Relaxed structures from a DFT study of the aqueous cleavage of the Si-Si bond of Si(OH)3-SiH3 (a cluster model of silicon) by OH⁻; 1 further explicit water

They can include metastable forms and fragments. Learned potentials proposed many of the starting structures.

The reactants' complex (9 H, 5 O and 2 Si atoms, charge -1, singlet), relaxed in B3LYP-D4 in a continuum of water:
16
pbc="F F F"
O 1.022 -2.661 0.504
Si 0.31 -1.171 0.207
O -0.614 -0.631 1.378
O 1.68 -0.273 -0.092
Si -0.911 -1.327 -1.803
O -1.072 1.922 1.445
O 1.101 2.433 -0.108
H 0.416 -3.375 0.752
H -0.916 0.914 1.454
H 1.754 2.955 0.382
H -2.077 -2.252 -1.688
H -1.469 -0.001 -2.204
H -0.105 -1.811 -2.964
H 0.316 2.364 0.496
H -0.975 2.208 2.365
H 1.541 0.705 -0.123

The products' complex (9 H, 5 O and 2 Si atoms, charge -1, singlet), relaxed in B3LYP-D4 in a continuum of water:
16
pbc="F F F"
O 2.117 2.483 0.75
Si 1.169 1.126 0.58
O 1.786 0.243 1.851
O 1.693 0.414 -0.841
Si -1.199 -2.273 0.14
O -0.393 1.338 0.6
O -1.763 1.365 -1.63
H -1.222 1.337 -0.776
H 1.322 -0.582 2.052
H 0.997 0.016 -1.383
H -1.483 -3.715 -0.07
H -2.431 -1.593 0.606
H -0.132 -2.132 1.161
H 1.982 3.177 0.088
H -1.699 0.469 -1.992
H -0.746 -1.672 -1.138

An intermediate (9 H, 5 O and 2 Si atoms, charge -1, singlet), relaxed in B3LYP-D4 in a continuum of water:
16
pbc="F F F"
O 1.632 -1.412 1.19
Si 0.891 -0.067 0.278
O 2.397 0.212 -0.463
O 0.532 0.748 1.73
Si -0.716 -1.554 -0.62
O 0.196 1.253 -0.732
O -2.323 2.091 -0.278
H 1.049 -1.778 1.869
H 3.085 -0.367 -0.104
H 0.036 1.565 1.576
H -1.275 -2.475 0.419
H -1.903 -0.954 -1.304
H -0.09 -2.458 -1.636
H 0.778 2.024 -0.819
H -2.891 1.402 -0.653
H -1.396 1.771 -0.454

An intermediate (9 H, 5 O and 2 Si atoms, charge -1, singlet), relaxed in B3LYP-D4 in a continuum of water:
16
pbc="F F F"
O -0.742 -0.995 -0.575
Si 0.79 -1.555 -0.67
O 0.729 -3.148 -1.053
O 1.615 -1.328 0.716
Si -1.429 2.25 -0.051
O 1.661 -0.833 -1.861
O 0.644 0.713 2.169
H -0.882 -0.043 -0.295
H 0.214 -3.74 -0.485
H 1.301 -0.595 1.313
H -2.37 3.002 0.881
H -2.345 2.201 -1.267
H -0.577 3.434 -0.489
H 1.304 -0.852 -2.762
H 0.1 0.412 2.915
H -0.013 1.077 1.513
